Relaxed structures from a DFT study of these cases:
- MoO2Cl2 adsorbed on a full inhibitor layer of butanethiol (bound by BuSH → C4H9S* + ½ H2; 6.1 per nm²) on bare Cu(111)
- the reaction [C4H9S]* + MoO2Cl2 → Cl* + [C4H9S]MoO2Cl at a full inhibitor layer of butanethiol (bound by BuSH → C4H9S* + ½ H2; 6.1 per nm²) on bare Cu(111)
- MoO2Cl2 adsorbed on a full inhibitor layer of butanethiol (bound by BuSH → C4H9S* + ½ H2; 6.1 per nm²), less one molecule per cell, on bare Cu(111)
- the reaction MoO2Cl2 → MoO2Cl* + Cl* at a full inhibitor layer of butanethiol (bound by BuSH → C4H9S* + ½ H2; 6.1 per nm²), less one molecule per cell, on bare Cu(111)
- the reaction [C4H9S]* + MoO2Cl2 → Cl* + [C4H9S]MoO2Cl at a full inhibitor layer of butanethiol (bound by BuSH → C4H9S* + ½ H2; 6.1 per nm²), less one molecule per cell, on bare Cu(111)

They can include metastable forms and reference structures, such as a clean host or a free molecule. Learned potentials proposed many of the starting structures, and made any amorphous part.

A slab (C36Cl2Cu108H81MoO2S9), relaxed in r2SCAN+rVV10 with the first 54 atoms held:
239
Lattice="13.0813 0 0 -6.5407 11.3288 0 0 0 32.5" pbc="T T F"
Cu 2.907 0 6
Cu 7.267 0 6
Cu 11.628 0 6
Cu 0.727 1.259 6
Cu 5.087 1.259 6
Cu 9.448 1.259 6
Cu -1.454 2.518 6
Cu 2.907 2.518 6
Cu 7.267 2.518 6
Cu 0.727 3.776 6
Cu 5.087 3.776 6
Cu 9.448 3.776 6
Cu -1.454 5.035 6
Cu 2.907 5.035 6
Cu 7.267 5.035 6
Cu -3.634 6.294 6
Cu 0.727 6.294 6
Cu 5.087 6.294 6
Cu -1.454 7.553 6
Cu 2.907 7.553 6
Cu 7.267 7.553 6
Cu -3.634 8.811 6
Cu 0.727 8.811 6
Cu 5.087 8.811 6
Cu -5.814 10.07 6
Cu -1.453 10.07 6
Cu 2.907 10.07 6
Cu 1.454 0 8.056
Cu 5.814 0 8.056
Cu 10.174 0 8.056
Cu -0.727 1.259 8.056
Cu 3.634 1.259 8.056
Cu 7.994 1.259 8.056
Cu 1.454 2.518 8.056
Cu 5.814 2.518 8.056
Cu 10.174 2.518 8.056
Cu -0.727 3.776 8.056
Cu 3.634 3.776 8.056
Cu 7.994 3.776 8.056
Cu -2.907 5.035 8.056
Cu 1.454 5.035 8.056
Cu 5.814 5.035 8.056
Cu -0.727 6.294 8.056
Cu 3.634 6.294 8.056
Cu 7.994 6.294 8.056
Cu -2.907 7.553 8.056
Cu 1.454 7.553 8.056
Cu 5.814 7.553 8.056
Cu -5.087 8.811 8.056
Cu -0.727 8.811 8.056
Cu 3.634 8.811 8.056
Cu -2.907 10.07 8.056
Cu 1.454 10.07 8.056
Cu 5.814 10.07 8.056
Cu 2.165 1.252 10.133
Cu 6.527 1.252 10.134
Cu 10.889 1.251 10.131
Cu -0.003 2.519 10.094
Cu 4.357 2.519 10.093
Cu 8.718 2.519 10.094
Cu 2.18 3.76 10.095
Cu 6.54 3.759 10.096
Cu 10.9 3.759 10.095
Cu -0.014 5.028 10.132
Cu 4.347 5.028 10.133
Cu 8.707 5.028 10.134
Cu -2.184 6.295 10.094
Cu 2.177 6.295 10.093
Cu 6.537 6.295 10.094
Cu 0 7.536 10.094
Cu 4.359 7.536 10.095
Cu 8.72 7.534 10.095
Cu -2.192 8.805 10.129
Cu 2.166 8.805 10.133
Cu 6.527 8.804 10.133
Cu -4.364 10.071 10.092
Cu -0.002 10.073 10.093
Cu 4.357 10.072 10.094
Cu -2.182 11.313 10.094
Cu 2.179 11.312 10.095
Cu 6.54 11.311 10.096
Cu 5.094 1.256 12.145
Cu 9.46 1.256 12.145
Cu -1.444 2.562 12.148
Cu 2.914 2.562 12.148
Cu 0.735 3.723 12.144
Cu 5.094 3.723 12.146
Cu 9.455 3.724 12.148
Cu -1.445 5.031 12.146
Cu 2.914 5.032 12.146
Cu 7.274 5.031 12.147
Cu 0.735 6.339 12.148
Cu 5.094 6.339 12.148
Cu -1.445 7.498 12.141
Cu 2.913 7.5 12.145
Cu 7.275 7.499 12.148
Cu -3.622 8.806 12.142
Cu 0.731 8.809 12.146
Cu 5.095 8.808 12.147
Cu -1.445 10.118 12.145
Cu 2.914 10.115 12.148
Cu -3.628 11.274 12.141
Cu 0.734 11.278 12.149
Cu 5.096 11.276 12.147
Cu 0.731 1.255 12.151
Cu 7.275 2.56 12.153
Cu -3.626 6.336 12.152
Cu -5.806 10.113 12.15
S 7.957 1.25 13.91
S 3.569 1.251 13.904
S 12.281 1.253 13.917
S 1.392 5.028 13.908
S 5.754 5.029 13.908
S 10.128 5.027 13.911
S -0.803 8.807 13.905
S 3.576 8.806 13.907
S 7.954 8.807 13.904
H 5.362 2.149 15.231
H 0.987 7.918 15.244
H 0.994 9.689 15.238
H 0.991 0.358 15.254
H 5.362 0.378 15.252
H 9.732 0.372 15.277
C 4.73 1.265 15.347
H 0.996 2.129 15.255
H 9.72 2.142 15.28
H -1.178 4.145 15.275
H 7.535 4.133 15.256
H 3.186 4.158 15.255
H -1.175 5.916 15.264
H 3.17 5.928 15.254
H 7.547 5.904 15.252
H -3.352 7.938 15.273
H 5.36 7.924 15.26
C 0.358 8.807 15.346
H -3.371 9.708 15.277
H 5.36 9.695 15.253
C 0.361 1.246 15.36
C 9.092 1.253 15.375
C -1.81 5.032 15.369
C 2.545 5.037 15.357
C 6.908 5.023 15.357
C -3.995 8.816 15.37
C 4.727 8.81 15.358
C 3.94 1.282 16.64
H 3.275 2.154 16.648
C -0.428 8.814 16.642
C 3.931 8.816 16.65
H 3.285 0.404 16.68
H 7.636 0.365 16.679
H 11.993 0.377 16.684
C -0.422 1.247 16.659
C 8.289 1.246 16.661
H -1.075 2.127 16.692
H 7.622 2.115 16.68
H 1.106 4.148 16.679
H 5.446 4.165 16.673
H 9.816 4.167 16.69
C -2.606 5.043 16.66
C 1.754 5.032 16.651
C 6.117 5.032 16.65
H -3.266 5.918 16.674
H 1.082 5.899 16.672
H 5.467 5.915 16.674
H -1.097 7.946 16.668
H 3.268 7.943 16.672
H 7.625 7.922 16.662
C -4.802 8.802 16.654
H -5.468 9.672 16.677
H -1.079 9.696 16.67
H 3.273 9.693 16.668
H 1.136 0.354 17.85
H 5.497 2.18 17.825
H 1.122 7.922 17.841
H 1.142 9.669 17.841
H 5.491 0.434 17.871
H 9.849 0.387 17.872
C 0.483 1.233 17.888
C 4.832 1.31 17.877
C 9.176 1.251 17.904
H 1.153 2.1 17.855
H 9.826 2.134 17.882
H 7.66 4.139 17.858
H -1.053 4.18 17.876
H 3.326 4.187 17.855
C 2.651 5.05 17.886
C 7.011 5.022 17.887
C -1.712 5.056 17.897
H -1.05 5.927 17.856
H 3.298 5.933 17.851
H 7.685 5.885 17.854
H -3.246 7.931 17.859
H 5.482 7.941 17.86
C -3.923 8.793 17.901
C 0.471 8.804 17.874
C 4.822 8.816 17.888
H -3.275 9.677 17.899
H 5.486 9.687 17.858
C -0.296 1.236 19.197
C 8.375 1.232 19.199
C 4.033 1.345 19.171
H 3.384 2.225 19.212
C 1.86 5.039 19.187
C 6.219 5.036 19.187
C -2.504 5.075 19.199
H -0.979 7.942 19.249
H 7.69 7.876 19.209
C -4.732 8.749 19.19
C -0.323 8.813 19.172
C 4.027 8.82 19.187
H -0.959 9.701 19.236
H 7.742 0.342 19.262
H 12.126 0.365 19.263
H 3.392 0.466 19.268
H -0.924 2.128 19.281
H 7.717 2.103 19.272
H 1.231 4.148 19.258
H 5.568 4.16 19.263
H 9.931 4.196 19.279
H 1.203 5.91 19.258
H 5.582 5.923 19.25
H -3.142 5.96 19.262
H 3.382 7.939 19.259
H -5.359 9.639 19.294
H 3.383 9.701 19.254
H 4.686 1.372 20.045
H 0.329 8.814 20.047
H 0.374 1.211 20.058
H 9.029 1.235 20.073
H 2.522 5.049 20.055
H 6.879 5.038 20.056
H -1.843 5.086 20.067
H -4.082 8.697 20.063
H 4.687 8.822 20.057
O -3.599 10.863 21.746
O -2.2 8.482 21.776
Cl -0.38 11.162 22.148
Mo -2.324 10.02 22.466
Cl -2.66 9.851 24.698

A slab (C36Cl2Cu108H81MoO2S9), relaxed in r2SCAN+rVV10 with the first 54 atoms held:
239
Lattice="13.0813 0 0 -6.5407 11.3288 0 0 0 32.5" pbc="T T F"
Cu 2.907 0 6
Cu 7.267 0 6
Cu 11.628 0 6
Cu 0.727 1.259 6
Cu 5.087 1.259 6
Cu 9.448 1.259 6
Cu -1.454 2.518 6
Cu 2.907 2.518 6
Cu 7.267 2.518 6
Cu 0.727 3.776 6
Cu 5.087 3.776 6
Cu 9.448 3.776 6
Cu -1.454 5.035 6
Cu 2.907 5.035 6
Cu 7.267 5.035 6
Cu -3.634 6.294 6
Cu 0.727 6.294 6
Cu 5.087 6.294 6
Cu -1.454 7.553 6
Cu 2.907 7.553 6
Cu 7.267 7.553 6
Cu -3.634 8.811 6
Cu 0.727 8.811 6
Cu 5.087 8.811 6
Cu -5.814 10.07 6
Cu -1.453 10.07 6
Cu 2.907 10.07 6
Cu 1.454 0 8.056
Cu 5.814 0 8.056
Cu 10.174 0 8.056
Cu -0.727 1.259 8.056
Cu 3.634 1.259 8.056
Cu 7.994 1.259 8.056
Cu 1.454 2.518 8.056
Cu 5.814 2.518 8.056
Cu 10.174 2.518 8.056
Cu -0.727 3.776 8.056
Cu 3.634 3.776 8.056
Cu 7.994 3.776 8.056
Cu -2.907 5.035 8.056
Cu 1.454 5.035 8.056
Cu 5.814 5.035 8.056
Cu -0.727 6.294 8.056
Cu 3.634 6.294 8.056
Cu 7.994 6.294 8.056
Cu -2.907 7.553 8.056
Cu 1.454 7.553 8.056
Cu 5.814 7.553 8.056
Cu -5.087 8.811 8.056
Cu -0.727 8.811 8.056
Cu 3.634 8.811 8.056
Cu -2.907 10.07 8.056
Cu 1.454 10.07 8.056
Cu 5.814 10.07 8.056
Cu 2.166 1.25 10.132
Cu 6.528 1.25 10.132
Cu 10.888 1.249 10.133
Cu -0.004 2.517 10.094
Cu 4.357 2.517 10.093
Cu 8.718 2.516 10.094
Cu 2.179 3.757 10.095
Cu 6.539 3.757 10.095
Cu 10.9 3.757 10.096
Cu -0.014 5.026 10.132
Cu 4.347 5.026 10.133
Cu 8.707 5.025 10.133
Cu -2.184 6.292 10.093
Cu 2.177 6.293 10.093
Cu 6.537 6.293 10.094
Cu -0.001 7.533 10.093
Cu 4.359 7.533 10.095
Cu 8.72 7.533 10.095
Cu -2.194 8.802 10.131
Cu 2.167 8.802 10.132
Cu 6.527 8.802 10.132
Cu -4.364 10.069 10.093
Cu -0.003 10.07 10.092
Cu 4.358 10.069 10.094
Cu -2.182 11.31 10.093
Cu 2.179 11.31 10.095
Cu 6.539 11.31 10.095
Cu 0.733 1.253 12.147
Cu 5.095 1.254 12.143
Cu 9.457 1.253 12.146
Cu -1.444 2.558 12.149
Cu 2.915 2.56 12.147
Cu 7.276 2.558 12.148
Cu 0.734 3.721 12.145
Cu 5.095 3.721 12.146
Cu 9.455 3.72 12.147
Cu -1.447 5.028 12.147
Cu 2.914 5.029 12.146
Cu 7.274 5.029 12.146
Cu -3.626 6.334 12.148
Cu 0.735 6.335 12.146
Cu 5.095 6.335 12.147
Cu -1.446 7.495 12.142
Cu 2.914 7.497 12.144
Cu 7.275 7.496 12.146
Cu -3.625 8.805 12.145
Cu 0.733 8.806 12.143
Cu 5.095 8.805 12.145
Cu -5.806 10.112 12.146
Cu -1.445 10.115 12.143
Cu 2.915 10.112 12.147
Cu -3.627 11.273 12.143
Cu 0.735 11.275 12.145
Cu 5.096 11.274 12.147
S 3.576 1.249 13.902
S 7.945 1.248 13.909
S 12.297 1.248 13.912
S 1.395 5.026 13.907
S 5.756 5.025 13.909
S 10.117 5.023 13.911
S -0.797 8.804 13.9
S 3.578 8.802 13.906
S 7.94 8.803 13.905
H 5.364 0.364 15.25
H 5.367 2.135 15.24
H 0.988 7.908 15.239
H 0.994 9.678 15.245
H 1.002 0.353 15.254
H 9.73 0.362 15.257
C 4.733 1.251 15.349
H 1.004 2.124 15.261
H 9.718 2.132 15.271
H -1.184 4.129 15.261
H 3.184 4.146 15.254
H 7.531 4.12 15.258
H -1.179 5.9 15.261
H 3.172 5.916 15.26
H 7.549 5.89 15.258
H -3.366 7.911 15.262
H 5.357 7.918 15.262
C 0.358 8.795 15.345
H -3.368 9.682 15.272
H 5.356 9.689 15.261
C 0.371 1.239 15.362
C 9.091 1.242 15.365
C -1.815 5.016 15.363
C 2.545 5.026 15.359
C 6.907 5.011 15.36
C -4.001 8.795 15.365
C 4.723 8.803 15.361
C 3.944 1.261 16.643
C -0.431 8.791 16.64
H 7.644 0.343 16.672
H 3.288 0.383 16.68
H 12.003 0.361 16.681
C -0.415 1.234 16.659
C 8.294 1.226 16.655
H -1.072 2.111 16.692
H 3.279 2.133 16.657
H 7.624 2.093 16.681
H 1.105 4.131 16.676
H 9.817 4.144 16.686
H 5.442 4.154 16.674
C -2.606 5.02 16.657
C 1.752 5.016 16.651
C 6.115 5.019 16.653
H -3.267 5.894 16.678
H 1.079 5.882 16.673
H 5.468 5.904 16.68
H -1.099 7.922 16.658
H 3.264 7.929 16.67
H 7.615 7.911 16.659
C -4.804 8.785 16.65
C 3.925 8.803 16.65
H -5.463 9.661 16.676
H -1.083 9.672 16.675
H 3.265 9.679 16.67
H 1.146 0.344 17.847
H 5.508 2.152 17.823
H -1.044 5.899 17.848
H 1.132 7.898 17.819
H 5.496 0.405 17.866
H 9.862 0.368 17.856
C 0.49 1.221 17.888
C 9.184 1.228 17.895
C 4.84 1.284 17.877
H 1.157 2.09 17.855
H 9.83 2.114 17.877
H 7.656 4.116 17.855
H -1.048 4.152 17.864
H 3.322 4.169 17.856
C -1.707 5.028 17.89
C 2.647 5.032 17.887
C 7.011 5.001 17.888
H 3.295 5.915 17.853
H 7.688 5.862 17.857
H -3.256 7.901 17.856
H 5.475 7.928 17.86
C -3.924 8.769 17.897
C 0.47 8.77 17.87
C 4.814 8.802 17.89
H -3.268 9.648 17.893
H 1.131 9.644 17.851
H 5.477 9.674 17.862
H 7.756 0.305 19.249
C -0.288 1.218 19.197
C 8.386 1.197 19.192
C 4.047 1.319 19.175
H 3.403 2.202 19.223
C -2.491 5.043 19.196
C 1.856 5.021 19.188
C 6.221 5.014 19.19
H -0.963 7.864 19.227
H 7.684 7.868 19.211
C -4.734 8.737 19.185
C -0.318 8.744 19.171
C 4.018 8.803 19.188
H 12.137 0.346 19.264
H 3.403 0.441 19.275
H -0.918 2.108 19.284
H 7.726 2.066 19.273
H 1.227 4.13 19.259
H 5.565 4.143 19.263
H 9.943 4.165 19.278
H -3.13 5.928 19.265
H 1.199 5.892 19.259
H 5.59 5.905 19.259
H 3.375 7.921 19.258
H -5.357 9.631 19.284
H -0.96 9.626 19.263
H 3.373 9.683 19.257
H 4.706 1.338 20.044
H 0.342 8.728 20.041
H 0.384 1.195 20.057
H 9.042 1.195 20.065
H -1.825 5.05 20.06
H 2.518 5.03 20.056
H 6.883 5.007 20.057
H -4.088 8.692 20.061
H 4.677 8.804 20.058
O -3.51 10.771 21.709
Cl -0.293 11.107 22.114
Cl -2.084 7.893 22.199
Mo -2.271 10.115 22.653
O -2.608 10.349 24.285

A slab (C36Cl2Cu108H81MoO2S9), relaxed in r2SCAN+rVV10 with the first 54 atoms held:
239
Lattice="13.0813 0 0 -6.5407 11.3288 0 0 0 32.5" pbc="T T F"
Cu 2.907 0 6
Cu 7.267 0 6
Cu 11.628 0 6
Cu 0.727 1.259 6
Cu 5.087 1.259 6
Cu 9.448 1.259 6
Cu -1.454 2.518 6
Cu 2.907 2.518 6
Cu 7.267 2.518 6
Cu 0.727 3.776 6
Cu 5.087 3.776 6
Cu 9.448 3.776 6
Cu -1.454 5.035 6
Cu 2.907 5.035 6
Cu 7.267 5.035 6
Cu -3.634 6.294 6
Cu 0.727 6.294 6
Cu 5.087 6.294 6
Cu -1.454 7.553 6
Cu 2.907 7.553 6
Cu 7.267 7.553 6
Cu -3.634 8.811 6
Cu 0.727 8.811 6
Cu 5.087 8.811 6
Cu -5.814 10.07 6
Cu -1.453 10.07 6
Cu 2.907 10.07 6
Cu 1.454 0 8.056
Cu 5.814 0 8.056
Cu 10.174 0 8.056
Cu -0.727 1.259 8.056
Cu 3.634 1.259 8.056
Cu 7.994 1.259 8.056
Cu 1.454 2.518 8.056
Cu 5.814 2.518 8.056
Cu 10.174 2.518 8.056
Cu -0.727 3.776 8.056
Cu 3.634 3.776 8.056
Cu 7.994 3.776 8.056
Cu -2.907 5.035 8.056
Cu 1.454 5.035 8.056
Cu 5.814 5.035 8.056
Cu -0.727 6.294 8.056
Cu 3.634 6.294 8.056
Cu 7.994 6.294 8.056
Cu -2.907 7.553 8.056
Cu 1.454 7.553 8.056
Cu 5.814 7.553 8.056
Cu -5.087 8.811 8.056
Cu -0.727 8.811 8.056
Cu 3.634 8.811 8.056
Cu -2.907 10.07 8.056
Cu 1.454 10.07 8.056
Cu 5.814 10.07 8.056
Cu 6.539 1.238 10.12
Cu 10.874 1.216 10.115
Cu 2.19 1.261 10.104
Cu 0.013 2.505 10.081
Cu 4.369 2.517 10.13
Cu 8.722 2.509 10.109
Cu 6.521 3.742 10.129
Cu 2.18 3.783 10.116
Cu 10.894 3.786 10.1
Cu -0.014 5.02 10.135
Cu 8.709 5.03 10.125
Cu -2.186 6.282 10.146
Cu 2.166 6.287 10.093
Cu 6.529 6.284 10.074
Cu -0.02 7.512 10.105
Cu 4.358 7.535 10.08
Cu 8.706 7.531 10.075
Cu -2.181 8.786 10.12
Cu 2.162 8.786 10.104
Cu 6.529 8.796 10.083
Cu -4.358 10.063 10.103
Cu -0.005 10.063 10.081
Cu 4.349 10.076 10.08
Cu -2.198 11.325 10.13
Cu 2.17 11.306 10.108
Cu 6.527 11.322 10.111
Cu 4.364 4.996 10.159
Cu 11.608 2.507 12.008
Cu 0.733 1.29 12.122
Cu 2.893 2.59 12.127
Cu 0.734 3.758 12.147
Cu 9.424 3.814 12.146
Cu 7.258 5.023 12.1
Cu 5.075 6.339 12.118
Cu 7.198 7.543 12.123
Cu 2.951 7.569 12.133
Cu 0.715 8.745 12.096
Cu -3.63 8.788 12.117
Cu 5.07 8.813 12.095
Cu 2.851 10.017 12.117
Cu 7.229 9.966 12.094
Cu -1.496 10.109 12.117
Cu 2.911 0.006 12.204
Cu 5.14 1.232 12.152
Cu 9.398 1.208 12.185
Cu 7.282 2.532 12.154
Cu 2.907 5.075 12.177
Cu 0.722 6.238 12.182
Cu 9.433 6.305 12.163
Cu -1.439 7.455 12.232
Cu 0.715 11.223 12.163
Cu 5.108 11.322 12.225
Cu -1.446 4.992 12.266
Cu 5.073 3.716 12.402
O 11.277 1.713 13.775
S -5.253 11.269 13.819
S 5.993 5.26 13.93
S 8.646 7.623 13.924
S -0.658 9.027 13.862
S 4.269 9.886 13.905
S 7.865 1.13 13.977
S 4.155 2.017 13.987
S 2.243 6.456 13.961
O 9.314 3.687 14.183
Cl 0.575 3.324 14.37
Mo 10.992 3.371 14.435
S -1.655 5.789 14.477
H 1.295 10.001 14.789
H -3.56 9.595 14.977
H 3.901 5.201 15.139
H 8.049 5.503 15.14
H 4.767 7.854 15.114
C 0.515 9.388 15.227
H 9.914 0.982 15.273
H -2.616 8.149 15.336
C -3.626 8.555 15.295
C 4.956 8.912 15.316
H 6.035 9.084 15.281
H 1.925 1.57 15.377
H 7.269 3.951 15.444
H 2.272 4.548 15.378
C 7.101 5.025 15.39
C 2.869 5.459 15.381
C 1.63 0.533 15.517
C 8.866 0.85 15.528
H 6.006 2.092 15.457
H 0.974 8.431 15.481
C 4.988 2.469 15.569
H 5.02 3.556 15.607
H 0.159 6.858 15.584
H 2.195 11.129 15.779
C -0.511 6.06 15.881
H -4.042 11.301 15.851
H 0.077 5.156 16.024
H -0.422 0.863 16.077
H -0.124 11.117 16.336
H -1.236 9.774 16.422
C -0.172 10.027 16.427
C 0.484 0.419 16.499
H 8.749 2.751 16.527
H 7.694 8.696 16.527
H 6.494 6.675 16.614
C -4.343 8.388 16.621
H 3.256 9.12 16.59
C 4.317 9.391 16.609
H 4.357 10.484 16.647
H 4.204 0.826 16.726
C 8.458 1.715 16.703
Cl -1.702 3.248 16.744
C 6.531 5.584 16.675
C 2.785 6.173 16.72
H 6.811 10.696 16.705
H 7.375 1.703 16.827
C 4.289 1.915 16.796
H 3.27 2.309 16.837
H 5.5 5.246 16.83
H 1.882 6.785 16.79
H 3.629 6.855 16.823
H 8.729 7.327 16.889
H -2.289 5.887 17.087
C -1.33 6.412 17.119
H -1.56 7.479 17.099
H -3.672 10.247 17.496
H 0.974 2.204 17.581
H 3.613 4.451 17.694
H 8.421 5.468 17.711
C -3.671 9.181 17.743
C 0.45 9.555 17.739
H 1.529 9.726 17.709
H 10.182 1.047 17.78
C 0.875 1.134 17.795
H 1.876 4.566 17.819
H 5.038 7.747 17.818
H 0.326 8.471 17.804
H -2.62 8.89 17.802
H 7.427 4.048 17.87
C 7.385 5.139 17.861
C 2.797 5.159 17.862
C 4.965 8.835 17.873
H 5.996 9.195 17.933
C 9.12 1.199 17.981
H 1.866 0.788 18.105
H 5.964 1.748 18.141
C 5.009 2.276 18.095
H 5.261 3.34 18.098
H 8.713 0.215 18.225
C -0.639 6.064 18.432
H -0.437 4.989 18.451
H 0.333 6.561 18.487
H 11.994 1.322 18.699
C -0.1 0.93 18.944
H 9.42 3.1 18.973
H -1.222 10.079 19.022
C -0.138 10.209 18.98
H 0.063 11.282 18.999
H 3.194 8.822 19.119
C -4.311 8.972 19.107
C 4.207 9.231 19.133
H -5.355 9.29 19.114
C 8.965 2.128 19.177
C 6.864 5.636 19.201
C 2.957 5.789 19.238
H 6.767 6.724 19.213
H 4.126 10.316 19.22
H 6.334 11.2 19.19
C 4.187 1.939 19.33
H 3.244 2.493 19.336
H 3.899 6.336 19.31
H 3.942 0.874 19.36
H 7.912 2.296 19.423
H 5.878 5.215 19.415
H -4.279 7.92 19.397
H 2.154 6.497 19.453
H -2.457 5.958 19.601
C -1.484 6.457 19.636
H -1.667 7.535 19.656
H 0.246 1.444 19.844
H -3.79 9.545 19.879
H 0.285 9.779 19.891
H 2.95 5.031 20.025
H 7.53 5.349 20.017
H 4.702 8.856 20.032
H 9.448 1.708 20.062
H 4.728 2.182 20.247
H -1.001 6.182 20.575
